Relaxed surfaces of Ge2MoO6 (C2/c)

Miller indices refer to the conventional cell with roughly a = 10.1 Å, b = 9.2 Å, c = 5.7 Å, beta = 109.6°. A slab's termination, or an adsorbate's site, needn't be the most stable one. Unless it was free, the lattice is the bulk crystal's, which may come from another functional.

A (310) slab (12 Ge, 6 Mo and 36 O atoms, net moment 8 μB), relaxed in r2SCAN+U with the first 18 atoms held:
54
Lattice="5.6485 0 0 1.6715 14.3321 0 0 0 22.8975" pbc="T T F"
O 2.098 10.337 8.983
O 2.172 2.704 9.139
O 4.922 9.093 9.412
Ge 2.356 5.945 9.683
O 2.323 7.67 9.686
O 3.504 0.323 9.911
O 0.679 0.471 9.86
Mo 5.908 10.85 9.93
Ge 2.139 1.347 10.203
Ge 5.181 4.443 10.2
O 0.992 5.318 10.544
O 3.816 5.467 10.493
Mo 3.084 9.272 10.473
O 6.668 12.452 10.718
Ge 6.635 14.177 10.72
O 4.07 11.029 10.992
O 5.148 3.085 11.264
O 1.245 9.784 11.42
Ge 3.091 13.719 5.704
O 4.777 13.071 6.057
O 1.337 10.972 6.212
O 6.002 4.289 6.327
O 3.11 3.493 6.473
O 1.152 1.722 6.832
O 3.591 9.14 6.863
Ge 6.13 12.395 6.927
O 6.474 8.473 7.114
O 1.897 13.408 7.084
Mo 4.338 4.868 7.162
Ge 2.004 9.766 7.287
Mo 1.533 3.27 7.384
O 4.645 6.636 7.802
Ge 4.877 8.36 7.791
O 2.421 5.194 8.087
O 5.334 11.791 8.386
O 5.297 3.817 8.549
O 2.023 1.972 11.854
O 3.657 8.331 12.017
O 4.899 0.596 12.317
Ge 4.115 11.761 12.613
O 4.346 13.485 12.604
Mo 5.787 2.52 13.019
Ge 1.339 10.354 13.117
Mo 2.982 0.922 13.241
O 1.447 6.713 13.319
O 2.518 11.648 13.29
Ge 2.863 7.727 13.477
O 5.4 10.981 13.54
O 0.518 4.069 13.571
O 4.21 2.297 13.931
O 1.317 1.501 14.076
O 2.006 9.15 14.192
O 4.215 7.051 14.347
Ge 5.902 6.401 14.699

A (310) slab with OH added as an adsorbate (12 Ge, 1 H, 6 Mo and 37 O atoms, net moment 7 μB), relaxed in r2SCAN+U with the first 18 atoms held:
56
Lattice="5.6485 0 0 1.6715 14.3321 0 0 0 22.8975" pbc="T T F"
Ge 3.091 13.719 5.702
O 4.777 13.071 6.054
O 1.337 10.972 6.21
O 6.002 4.289 6.324
O 3.11 3.493 6.47
O 1.152 1.722 6.829
O 3.591 9.14 6.861
Ge 6.13 12.395 6.924
O 6.474 8.473 7.111
O 1.897 13.408 7.082
Mo 4.338 4.868 7.159
Ge 2.004 9.766 7.284
Mo 1.533 3.27 7.381
O 4.645 6.636 7.799
Ge 4.877 8.36 7.788
O 2.421 5.194 8.084
O 5.334 11.791 8.383
O 5.297 3.817 8.547
O 2.077 10.293 8.991
O 2.047 2.795 9.152
O 2.475 7.666 9.433
O 4.857 9.126 9.412
O 3.672 0.6 9.71
Ge 2.467 5.951 9.666
O 0.817 0.297 9.806
Mo 5.928 10.876 9.935
Ge 2.154 1.342 10.137
Ge 5.32 4.456 10.223
O 1.007 5.513 10.549
Mo 3.081 9.223 10.512
O 3.829 5.276 10.58
Ge 6.657 14.24 10.655
O 6.585 12.514 10.776
O 4.17 10.972 11.114
O 5.442 3.013 11.215
O 1.347 9.99 11.494
O 2.135 1.91 11.823
O 3.113 8.006 11.957
O 4.377 13.706 12.225
O 5.029 0.59 12.277
Ge 4.224 11.999 12.546
Mo 0.374 2.46 12.942
Ge 1.446 10.68 13.138
Mo 3.183 0.881 13.347
O 2.675 11.907 13.337
O 0.734 3.984 13.544
O 6.449 7.067 13.556
Ge 2.387 7.804 13.559
O 5.554 11.412 13.567
O 4.312 2.305 13.797
O 1.479 1.432 14.063
O 1.99 9.415 14.202
O 3.661 7.042 14.465
H 5.705 13.259 14.635
Ge 5.328 6.413 14.83
O 5.176 14.057 14.792

A (310) slab with O added as an adsorbate (12 Ge, 6 Mo and 37 O atoms, net moment 8 μB), relaxed in r2SCAN+U with the first 18 atoms held:
55
Lattice="5.6485 0 0 1.6715 14.3321 0 0 0 22.8975" pbc="T T F"
Ge 3.091 13.719 5.702
O 4.777 13.071 6.054
O 1.337 10.972 6.21
O 6.002 4.289 6.324
O 3.11 3.493 6.47
O 1.152 1.722 6.829
O 3.591 9.14 6.861
Ge 6.13 12.395 6.924
O 6.474 8.473 7.111
O 1.897 13.408 7.082
Mo 4.338 4.868 7.159
Ge 2.004 9.766 7.284
Mo 1.533 3.27 7.381
O 4.645 6.636 7.799
Ge 4.877 8.36 7.788
O 2.421 5.194 8.084
O 5.334 11.791 8.383
O 5.297 3.817 8.547
O 2.066 10.293 8.99
O 2.071 2.787 9.145
O 2.447 7.672 9.408
O 4.837 9.115 9.415
O 3.76 0.596 9.671
Ge 2.456 5.959 9.66
O 0.904 0.265 9.765
Mo 5.908 10.861 9.935
Ge 2.234 1.32 10.093
Ge 5.307 4.466 10.228
Mo 3.052 9.203 10.513
O 3.833 5.324 10.566
O 1.009 5.51 10.553
Ge 6.741 14.211 10.605
O 6.647 12.497 10.752
O 4.163 10.929 11.118
O 5.377 3.066 11.262
O 1.334 9.993 11.491
O 2.195 1.912 11.77
O 3.037 7.958 11.942
O 5.113 0.587 12.234
O 4.439 13.623 12.205
Ge 4.202 11.948 12.559
Mo 0.303 2.324 12.927
Ge 1.412 10.679 13.143
Mo 3.145 0.91 13.217
O 2.645 11.902 13.342
Ge 2.31 7.793 13.545
O 6.347 7.094 13.559
O 5.498 11.327 13.589
O 1.123 3.825 13.655
O 4.4 2.257 13.918
O 1.515 1.276 14.051
O 2.03 4.512 14.179
O 1.963 9.407 14.196
O 3.578 7.067 14.49
Ge 5.26 6.603 14.938

A (310) slab with O added as an adsorbate (12 Ge, 6 Mo and 37 O atoms, net moment 6 μB), relaxed in r2SCAN+U with the first 18 atoms held:
55
Lattice="5.6485 0 0 1.6715 14.3321 0 0 0 22.8975" pbc="T T F"
Ge 3.091 13.719 5.702
O 4.777 13.071 6.054
O 1.337 10.972 6.21
O 6.002 4.289 6.324
O 3.11 3.493 6.47
O 1.152 1.722 6.829
O 3.591 9.14 6.861
Ge 6.13 12.395 6.924
O 6.474 8.473 7.111
O 1.897 13.408 7.082
Mo 4.338 4.868 7.159
Ge 2.004 9.766 7.284
Mo 1.533 3.27 7.381
O 4.645 6.636 7.799
Ge 4.877 8.36 7.788
O 2.421 5.194 8.084
O 5.334 11.791 8.383
O 5.297 3.817 8.547
O 2.077 10.298 8.989
O 2.043 2.798 9.148
O 2.487 7.677 9.416
O 4.862 9.129 9.41
O 3.65 0.576 9.699
Ge 2.473 5.964 9.658
O 0.811 0.301 9.811
Mo 5.929 10.875 9.937
Ge 2.15 1.351 10.143
Ge 5.326 4.476 10.217
O 1.007 5.541 10.538
Mo 3.084 9.23 10.507
O 3.828 5.28 10.576
Ge 6.645 14.234 10.635
O 6.572 12.513 10.785
O 4.16 10.988 11.105
O 5.47 3.063 11.258
O 1.35 9.981 11.491
O 2.155 1.908 11.809
O 3.132 7.995 11.937
O 5.003 0.611 12.251
O 4.437 13.668 12.365
Ge 4.223 11.939 12.591
Mo 0.486 2.479 12.925
Ge 1.436 10.648 13.151
O 2.642 11.904 13.322
Mo 3.329 0.763 13.498
O 0.914 3.972 13.547
O 0.824 7.054 13.539
Ge 2.415 7.783 13.541
O 5.504 11.259 13.587
O 4.496 2.282 13.841
O 1.67 1.421 14.077
O 2.041 9.392 14.194
O 3.685 7.005 14.438
Ge 5.358 6.426 14.834
O 5.412 14.18 14.823

A (310) slab with O2H added as an adsorbate (12 Ge, 1 H, 6 Mo and 38 O atoms, net moment 7 μB), relaxed in r2SCAN+U with the first 18 atoms held:
57
Lattice="5.6485 0 0 1.6715 14.3321 0 0 0 22.8975" pbc="T T F"
Ge 3.091 13.719 5.702
O 4.777 13.071 6.054
O 1.337 10.972 6.21
O 6.002 4.289 6.324
O 3.11 3.493 6.47
O 1.152 1.722 6.829
O 3.591 9.14 6.861
Ge 6.13 12.395 6.924
O 6.474 8.473 7.111
O 1.897 13.408 7.082
Mo 4.338 4.868 7.159
Ge 2.004 9.766 7.284
Mo 1.533 3.27 7.381
O 4.645 6.636 7.799
Ge 4.877 8.36 7.788
O 2.421 5.194 8.084
O 5.334 11.791 8.383
O 5.297 3.817 8.547
O 2.085 10.304 8.99
O 2.05 2.797 9.15
O 2.484 7.69 9.396
O 4.87 9.135 9.407
Ge 2.469 5.979 9.649
O 3.604 0.514 9.683
O 0.771 0.326 9.776
Mo 5.939 10.887 9.943
Ge 2.133 1.338 10.125
Ge 5.319 4.492 10.213
O 1.003 5.555 10.528
Mo 3.097 9.23 10.497
O 3.825 5.303 10.569
Ge 6.628 14.233 10.624
O 6.604 12.508 10.784
O 4.177 10.965 11.146
O 5.431 3.081 11.252
O 1.345 9.937 11.485
O 2.136 1.882 11.802
O 3.153 7.975 11.915
O 4.947 0.645 12.217
O 4.427 13.597 12.416
Ge 4.224 11.881 12.658
Mo 0.418 2.516 12.94
Ge 1.445 10.547 13.155
Mo 3.215 0.829 13.391
O 2.637 11.807 13.374
O 0.92 4.004 13.526
O 0.828 6.994 13.481
Ge 2.432 7.697 13.503
O 5.522 11.162 13.625
O 4.508 2.32 13.866
O 1.637 1.44 14.094
O 2.052 9.291 14.199
O 3.694 6.89 14.387
Ge 5.382 6.328 14.77
O 5.507 14.257 14.929
O 4.606 13.205 15.308
H 5.243 12.526 15.582

A (310) slab with O2H added as an adsorbate (12 Ge, 1 H, 6 Mo and 38 O atoms, net moment 7 μB), relaxed in r2SCAN+U with the first 18 atoms held:
57
Lattice="5.6485 0 0 1.6715 14.3321 0 0 0 22.8975" pbc="T T F"
Ge 3.091 13.719 5.702
O 4.777 13.071 6.054
O 1.337 10.972 6.21
O 6.002 4.289 6.324
O 3.11 3.493 6.47
O 1.152 1.722 6.829
O 3.591 9.14 6.861
Ge 6.13 12.395 6.924
O 6.474 8.473 7.111
O 1.897 13.408 7.082
Mo 4.338 4.868 7.159
Ge 2.004 9.766 7.284
Mo 1.533 3.27 7.381
O 4.645 6.636 7.799
Ge 4.877 8.36 7.788
O 2.421 5.194 8.084
O 5.334 11.791 8.383
O 5.297 3.817 8.547
O 2.083 10.295 8.99
O 2.053 2.796 9.151
O 2.477 7.668 9.433
O 4.867 9.133 9.408
O 3.67 0.583 9.736
Ge 2.466 5.953 9.665
O 0.836 0.288 9.83
Mo 5.942 10.886 9.937
Ge 2.163 1.357 10.148
Ge 5.318 4.455 10.226
O 1.005 5.514 10.546
Mo 3.093 9.226 10.507
O 3.827 5.278 10.579
Ge 6.672 14.245 10.675
O 6.57 12.517 10.794
O 4.164 10.988 11.102
O 5.43 3.009 11.214
O 1.351 9.967 11.495
O 2.135 1.913 11.831
O 3.152 8.006 11.95
O 5.019 0.586 12.296
O 4.388 13.658 12.364
Ge 4.224 11.924 12.589
Mo 0.347 2.477 12.954
Ge 1.438 10.626 13.153
Mo 3.151 0.86 13.366
O 2.664 11.858 13.354
O 0.737 4.005 13.534
O 0.839 7.031 13.524
Ge 2.426 7.769 13.545
O 5.52 11.279 13.591
O 4.319 2.333 13.794
O 1.498 1.463 14.089
O 2.015 9.367 14.212
O 3.698 6.993 14.443
Ge 5.374 6.375 14.802
O 5.26 14.279 14.961
O 6.632 13.993 15.216
H 6.553 13.527 16.062

A (310) slab with O2H added as an adsorbate (12 Ge, 1 H, 6 Mo and 38 O atoms, net moment 7 μB), relaxed in r2SCAN+U with the first 18 atoms held:
57
Lattice="5.6485 0 0 1.6715 14.3321 0 0 0 22.8975" pbc="T T F"
Ge 3.091 13.719 5.702
O 4.777 13.071 6.054
O 1.337 10.972 6.21
O 6.002 4.289 6.324
O 3.11 3.493 6.47
O 1.152 1.722 6.829
O 3.591 9.14 6.861
Ge 6.13 12.395 6.924
O 6.474 8.473 7.111
O 1.897 13.408 7.082
Mo 4.338 4.868 7.159
Ge 2.004 9.766 7.284
Mo 1.533 3.27 7.381
O 4.645 6.636 7.799
Ge 4.877 8.36 7.788
O 2.421 5.194 8.084
O 5.334 11.791 8.383
O 5.297 3.817 8.547
O 2.071 10.3 8.991
O 2.052 2.8 9.154
O 2.497 7.685 9.381
O 4.858 9.13 9.41
O 3.62 0.527 9.624
Ge 2.476 5.976 9.651
O 0.803 0.319 9.792
Mo 5.921 10.876 9.941
Ge 2.16 1.341 10.126
Ge 5.331 4.494 10.211
O 0.999 5.578 10.522
Mo 3.073 9.221 10.502
O 3.826 5.288 10.572
Ge 6.626 14.235 10.58
O 6.581 12.519 10.778
O 4.15 10.961 11.119
O 5.501 3.072 11.219
O 1.336 9.973 11.49
O 2.22 1.88 11.816
O 3.079 7.957 11.911
O 4.902 0.681 12.158
O 4.365 13.611 12.364
Ge 4.192 11.894 12.616
Mo 0.42 2.539 12.948
Ge 1.406 10.596 13.167
Mo 3.239 0.828 13.338
O 2.619 11.842 13.368
O 0.944 4.026 13.518
O 6.384 7.039 13.485
Ge 2.349 7.721 13.504
O 5.475 11.203 13.609
O 4.476 2.359 13.832
O 1.505 1.392 14.022
O 2.007 9.323 14.191
O 3.602 6.904 14.393
O 6.158 14.007 14.67
Ge 5.291 6.342 14.759
H 5.171 0.28 15.024
O 3.247 0.18 15.185

A (310) slab with O2H added as an adsorbate (12 Ge, 1 H, 6 Mo and 38 O atoms, net moment 7 μB), relaxed in r2SCAN+U with the first 18 atoms held:
57
Lattice="5.6485 0 0 1.6715 14.3321 0 0 0 22.8975" pbc="T T F"
Ge 3.091 13.719 5.702
O 4.777 13.071 6.054
O 1.337 10.972 6.21
O 6.002 4.289 6.324
O 3.11 3.493 6.47
O 1.152 1.722 6.829
O 3.591 9.14 6.861
Ge 6.13 12.395 6.924
O 6.474 8.473 7.111
O 1.897 13.408 7.082
Mo 4.338 4.868 7.159
Ge 2.004 9.766 7.284
Mo 1.533 3.27 7.381
O 4.645 6.636 7.799
Ge 4.877 8.36 7.788
O 2.421 5.194 8.084
O 5.334 11.791 8.383
O 5.297 3.817 8.547
O 2.086 10.303 8.99
O 2.053 2.798 9.149
O 2.488 7.69 9.396
O 4.872 9.136 9.406
Ge 2.468 5.979 9.649
O 3.621 0.523 9.673
O 0.789 0.321 9.774
Mo 5.943 10.89 9.943
Ge 2.146 1.338 10.122
Ge 5.318 4.493 10.213
O 0.998 5.561 10.525
Mo 3.101 9.231 10.497
O 3.821 5.3 10.57
Ge 6.64 14.236 10.616
O 6.611 12.511 10.778
O 4.181 10.968 11.146
O 5.441 3.086 11.254
O 1.345 9.938 11.487
O 2.152 1.881 11.799
O 3.155 7.976 11.913
O 4.958 0.648 12.208
O 4.438 13.599 12.411
Ge 4.222 11.886 12.657
Mo 0.442 2.518 12.937
Ge 1.445 10.545 13.158
Mo 3.241 0.827 13.395
O 2.636 11.806 13.372
O 0.946 4.005 13.52
O 0.833 6.987 13.477
Ge 2.434 7.695 13.502
O 5.519 11.161 13.632
O 4.537 2.314 13.869
O 1.666 1.444 14.092
O 2.052 9.287 14.199
O 3.7 6.893 14.383
Ge 5.384 6.324 14.767
O 5.556 14.253 14.922
O 4.646 13.207 15.298
H 5.261 12.46 15.385

A (310) slab (12 Ge, 6 Mo and 36 O atoms, net moment 8 μB), relaxed in r2SCAN+U with the first 18 atoms held:
54
Lattice="5.6485 0 0 1.6715 14.3321 0 0 0 22.8975" pbc="T T F"
Ge 3.091 13.719 5.702
O 4.777 13.071 6.054
O 1.337 10.972 6.21
O 6.002 4.289 6.324
O 3.11 3.493 6.47
O 1.152 1.722 6.829
O 3.591 9.14 6.861
Ge 6.13 12.395 6.924
O 6.474 8.473 7.111
O 1.897 13.408 7.082
Mo 4.338 4.868 7.159
Ge 2.004 9.766 7.284
Mo 1.533 3.27 7.381
O 4.645 6.636 7.799
Ge 4.877 8.36 7.788
O 2.421 5.194 8.084
O 5.334 11.791 8.383
O 5.297 3.817 8.547
O 2.079 10.296 8.99
O 2.066 2.794 9.147
O 2.476 7.674 9.411
O 4.86 9.128 9.41
O 3.714 0.578 9.699
Ge 2.464 5.962 9.661
O 0.869 0.268 9.786
Mo 5.933 10.877 9.939
Ge 2.195 1.328 10.09
Ge 5.316 4.461 10.231
O 1 5.529 10.536
Mo 3.082 9.22 10.507
O 3.822 5.283 10.575
Ge 6.71 14.226 10.643
O 6.621 12.505 10.766
O 4.166 10.961 11.119
O 5.433 3.043 11.255
O 1.342 9.968 11.495
O 2.17 1.936 11.771
O 3.114 7.979 11.933
O 5.065 0.603 12.249
O 4.417 13.622 12.326
Ge 4.211 11.92 12.598
Mo 0.39 2.524 12.996
Mo 3.196 0.957 13.171
Ge 1.425 10.618 13.161
O 2.643 11.859 13.358
O 0.863 4.042 13.537
O 6.427 7.054 13.507
Ge 2.385 7.75 13.528
O 5.51 11.271 13.605
O 4.442 2.328 13.882
O 1.547 1.459 14.048
O 2.02 9.354 14.202
O 3.644 6.947 14.422
Ge 5.33 6.366 14.783
